Relaxed structures from a DFT study of these cases:
- (cyclopentadienyl)tris(dimethylamido)hafnium adsorbed on a full inhibitor layer of trimethylamine (bound by NMe3 → C3H8N* + ½ H2; 3.4 per nm²) on bare W(110)
- the reaction HfCp(NMe2)3 → C11H22HfN3* + H* (by C-H scission; HfCp(NMe2)3 = (cyclopentadienyl)tris(dimethylamido)hafnium) at a full inhibitor layer of trimethylamine (bound by NMe3 → C3H8N* + ½ H2; 3.4 per nm²) on bare W(110)
- the reaction [C3H8N]* + HfCp(NMe2)3 → NMe2* + [C3H8N]Hf(C5H5)(NMe2)2* (HfCp(NMe2)3 = (cyclopentadienyl)tris(dimethylamido)hafnium) at a full inhibitor layer of trimethylamine (bound by NMe3 → C3H8N* + ½ H2; 3.4 per nm²) on bare W(110)
- the reaction HfCp(NMe2)3 → Hf(C5H5)(NMe2)2* + NMe2* (HfCp(NMe2)3 = (cyclopentadienyl)tris(dimethylamido)hafnium) at a full inhibitor layer of trimethylamine (bound by NMe3 → C3H8N* + ½ H2; 3.4 per nm²) on bare W(110)
- (cyclopentadienyl)tris(dimethylamido)hafnium adsorbed on a full inhibitor layer of trimethylamine (bound by NMe3 → C3H8N* + ½ H2; 3.4 per nm²), less one molecule per cell, on bare W(110)
- the reaction HfCp(NMe2)3 → C11H22HfN3* + H* (by C-H scission; HfCp(NMe2)3 = (cyclopentadienyl)tris(dimethylamido)hafnium) at a full inhibitor layer of trimethylamine (bound by NMe3 → C3H8N* + ½ H2; 3.4 per nm²), less one molecule per cell, on bare W(110)
- the reaction [C3H8N]* + HfCp(NMe2)3 → NMe2* + [C3H8N]Hf(C5H5)(NMe2)2* (HfCp(NMe2)3 = (cyclopentadienyl)tris(dimethylamido)hafnium) at a full inhibitor layer of trimethylamine (bound by NMe3 → C3H8N* + ½ H2; 3.4 per nm²), less one molecule per cell, on bare W(110)
- the reaction HfCp(NMe2)3 → Hf(C5H5)(NMe2)2* + NMe2* (HfCp(NMe2)3 = (cyclopentadienyl)tris(dimethylamido)hafnium) at a full inhibitor layer of trimethylamine (bound by NMe3 → C3H8N* + ½ H2; 3.4 per nm²), less one molecule per cell, on bare W(110)

They can include metastable forms and reference structures, such as a clean host or a free molecule. Learned potentials proposed many of the starting structures, and made any amorphous part.

A slab (C23H55HfN7W84), relaxed in r2SCAN+rVV10 with the first 42 atoms held:
170
Lattice="12.9382 0 0 -5.9863 11.47 0 0 0 30" pbc="T T F"
W 3.862 0.273 6
W 11.586 0.819 6
W 6.373 1.365 6
W 1.159 1.912 6
W 8.883 2.458 6
W 3.669 3.004 6
W -1.545 3.55 6
W 6.179 4.096 6
W 0.965 4.643 6
W 8.69 5.189 6
W 3.476 5.735 6
W -1.738 6.281 6
W 5.986 6.827 6
W 0.772 7.374 6
W 8.497 7.92 6
W 3.283 8.466 6
W -1.931 9.012 6
W 5.793 9.558 6
W 0.579 10.104 6
W -4.635 10.651 6
W 3.09 11.197 6
W 0 0 8.235
W 7.724 0.546 8.235
W 2.51 1.092 8.235
W 10.235 1.639 8.235
W 5.021 2.185 8.235
W -0.193 2.731 8.235
W 7.531 3.277 8.235
W 2.317 3.823 8.235
W 10.042 4.37 8.235
W 4.828 4.916 8.235
W -0.386 5.462 8.235
W 7.338 6.008 8.235
W 2.124 6.554 8.235
W -3.09 7.101 8.235
W 4.635 7.647 8.235
W -0.579 8.193 8.235
W 7.145 8.739 8.235
W 1.931 9.285 8.235
W -3.283 9.832 8.235
W 4.441 10.378 8.235
W -0.772 10.924 8.235
W 3.859 0.259 10.486
W 11.6 0.838 10.473
W 6.38 1.376 10.478
W 1.163 1.909 10.47
W 8.89 2.473 10.486
W 3.67 3.003 10.465
W -1.54 3.558 10.486
W 6.172 4.09 10.469
W 0.954 4.633 10.476
W 8.687 5.178 10.485
W 3.474 5.742 10.471
W -1.745 6.257 10.477
W 5.987 6.833 10.462
W 0.773 7.387 10.478
W 8.502 7.927 10.467
W 3.281 8.464 10.48
W -1.934 9.005 10.477
W 5.787 9.555 10.465
W 0.578 10.109 10.469
W -4.634 10.643 10.472
W 3.082 11.181 10.468
W 0.022 0.025 12.612
W 7.743 0.547 12.615
W 2.519 1.1 12.618
W 10.249 1.601 12.591
W 5.039 2.171 12.646
W 2.351 3.839 12.604
W 4.825 4.889 12.607
W -0.418 5.487 12.646
W 7.287 5.986 12.576
W 2.113 6.53 12.636
W -3.126 7.111 12.631
W -0.586 8.198 12.607
W 7.136 8.725 12.649
W 4.487 10.4 12.608
W -0.748 10.921 12.628
W -0.174 2.706 12.746
W 7.542 3.249 12.739
W 4.637 7.67 12.67
W 9.979 4.384 12.787
W 1.953 9.302 12.755
W -3.276 9.858 12.763
C 2.988 7.684 14.404
C -4.126 8.467 14.385
N 8.58 3.89 14.53
C -1.012 4.394 14.564
H 7.622 5.835 14.704
H -3.629 7.522 14.738
H 4.067 7.649 14.745
H 7.752 8.378 14.752
N -0.161 3.206 14.926
H 2.522 6.829 14.937
N 2.373 8.953 14.923
H 1.56 4.425 14.958
H -0.552 5.313 14.993
N -3.464 9.641 15.002
H 9.283 1.97 15.066
H -1.989 4.308 15.054
H 4.246 9.926 15.064
H -5.329 10.567 15.218
C 8.088 5.032 15.309
H 0.561 7.973 15.32
H -1.703 8.558 15.287
H 11.259 1.822 15.386
C 8.902 2.875 15.544
H 1.779 2.771 15.586
C 1.1 3.623 15.553
C 3.328 9.796 15.655
C -0.785 2.236 15.837
C 1.233 8.677 15.815
C -2.302 9.294 15.824
C -4.394 10.47 15.776
H 2.879 10.775 15.825
H 6.107 2.803 15.931
H 4.416 3.258 15.948
H 8.911 5.518 15.853
H -3.965 11.463 15.907
H -0.079 1.42 15.993
H 7.324 4.713 16.026
H 0.702 9.612 15.993
H -1.697 10.189 15.979
H 8.008 2.599 16.11
H 3.564 5.322 16.053
H 9.636 3.261 16.266
H 3.826 0.911 16.362
C 5.291 3.117 16.584
H 0.908 4.005 16.566
H 3.598 9.32 16.607
H 5.627 6.87 16.673
H -1.019 2.713 16.8
H 1.59 8.251 16.762
H -2.625 8.885 16.792
H -4.588 10.009 16.755
H 6.266 0.565 16.947
C 3.79 5.687 17.044
C 3.765 1.363 17.36
H 2.909 2.039 17.387
C 4.895 6.499 17.378
N 4.993 2.108 17.624
C 6.116 1.197 17.836
H 7.543 6.559 17.859
H 7.029 1.773 17.999
H 3.613 0.579 18.107
H 9.038 5.654 18.112
C 3.093 5.385 18.236
H 2.21 4.769 18.329
Hf 5.319 4.243 18.514
C 8.063 5.903 18.557
H 5.937 0.571 18.712
N 7.298 4.709 18.843
C 4.87 6.72 18.779
H 8.991 3.458 19.091
C 3.759 6.033 19.31
H 5.587 7.295 19.346
H 8.274 6.475 19.476
C 8.114 3.817 19.654
H 4.151 1.435 19.925
H 7.539 2.952 19.986
N 4.995 3.307 20.338
H 3.471 5.993 20.349
H 8.496 4.329 20.551
C 4.429 2.056 20.773
H 5.771 5.063 21.216
H 5.134 1.482 21.399
H 3.524 2.205 21.386
C 5.307 4.115 21.503
H 4.412 4.345 22.105
H 6.015 3.598 22.171

A slab (C12H32N4W84), relaxed in r2SCAN+rVV10 with the first 42 atoms held:
132
Lattice="12.9382 0 0 -5.9863 11.47 0 0 0 25" pbc="T T F"
W 3.862 0.273 6
W 11.586 0.819 6
W 6.373 1.365 6
W 1.159 1.912 6
W 8.883 2.458 6
W 3.669 3.004 6
W -1.545 3.55 6
W 6.179 4.096 6
W 0.965 4.643 6
W 8.69 5.189 6
W 3.476 5.735 6
W -1.738 6.281 6
W 5.986 6.827 6
W 0.772 7.374 6
W 8.497 7.92 6
W 3.283 8.466 6
W -1.931 9.012 6
W 5.793 9.558 6
W 0.579 10.104 6
W -4.635 10.651 6
W 3.09 11.197 6
W 0 0 8.235
W 7.724 0.546 8.235
W 2.51 1.092 8.235
W 10.235 1.639 8.235
W 5.021 2.185 8.235
W -0.193 2.731 8.235
W 7.531 3.277 8.235
W 2.317 3.823 8.235
W 10.042 4.37 8.235
W 4.828 4.916 8.235
W -0.386 5.462 8.235
W 7.338 6.008 8.235
W 2.124 6.554 8.235
W -3.09 7.101 8.235
W 4.635 7.647 8.235
W -0.579 8.193 8.235
W 7.145 8.739 8.235
W 1.931 9.285 8.235
W -3.283 9.832 8.235
W 4.441 10.378 8.235
W -0.772 10.924 8.235
W 3.859 0.269 10.482
W 11.598 0.836 10.477
W 6.379 1.371 10.478
W 1.164 1.91 10.465
W 8.887 2.461 10.475
W 3.663 3.002 10.462
W -1.544 3.554 10.486
W 6.177 4.086 10.476
W 0.956 4.634 10.481
W 8.683 5.183 10.471
W 3.481 5.74 10.479
W -1.743 6.271 10.47
W 5.993 6.832 10.458
W 0.776 7.383 10.481
W 8.504 7.931 10.479
W 3.278 8.463 10.486
W -1.936 9.004 10.474
W 5.786 9.556 10.467
W 0.577 10.109 10.464
W -4.638 10.645 10.477
W 3.084 11.18 10.476
W 0.007 0.027 12.61
W 7.726 0.518 12.626
W 2.523 1.119 12.616
W 10.205 1.621 12.614
W 2.333 3.831 12.611
W 4.824 4.924 12.599
W -0.402 5.494 12.649
W 7.304 5.99 12.605
W -3.135 7.112 12.642
W -0.58 8.194 12.605
W 4.489 10.402 12.615
W -0.751 10.921 12.613
W 5.054 2.168 12.689
W -0.204 2.723 12.745
W 7.51 3.292 12.702
W 10.011 4.362 12.678
W 2.121 6.522 12.661
W 4.655 7.661 12.669
W 7.135 8.721 12.661
W 1.954 9.284 12.75
W -3.27 9.868 12.758
C -4.125 8.498 14.4
C -1.261 4.41 14.465
C 3.026 7.609 14.457
C 6.067 3.047 14.657
H 7.08 3.588 14.672
H 10.598 4.378 14.786
H -3.666 7.539 14.763
H 4.116 7.605 14.755
H 7.755 8.449 14.776
N -0.603 3.131 14.918
N 2.426 8.907 14.926
H 7.094 0.437 14.967
H 5.4 3.87 14.966
H -0.845 5.259 15.042
N -3.417 9.658 14.999
H 4.319 9.844 15.029
H 10.495 2.113 15.075
H 2.61 6.774 15.053
H -5.207 10.72 15.236
H 1.219 4.117 15.277
H -1.674 8.533 15.25
H 0.607 7.959 15.354
H 4.456 0.871 15.501
C 3.405 9.746 15.632
H 8.149 1.705 15.664
C 11.418 2.253 15.656
C 7.191 1.2 15.798
H 11.889 1.282 15.804
N 6.127 2.147 15.797
C 0.568 3.394 15.773
C 1.283 8.676 15.824
C -2.256 9.269 15.806
C -4.285 10.536 15.791
H 2.985 10.735 15.803
H 2.213 0.017 15.949
H 1.118 2.463 15.908
H 0.756 9.618 15.972
H -1.638 10.149 15.983
C 4.85 1.617 16.216
H 4.12 2.429 16.268
H 11.154 2.705 16.622
H 3.683 9.278 16.587
H 7.192 0.648 16.742
H 0.244 3.788 16.746
H 1.633 8.284 16.789
H -2.585 8.844 16.764
H -4.515 10.068 16.758
H 4.952 1.161 17.205
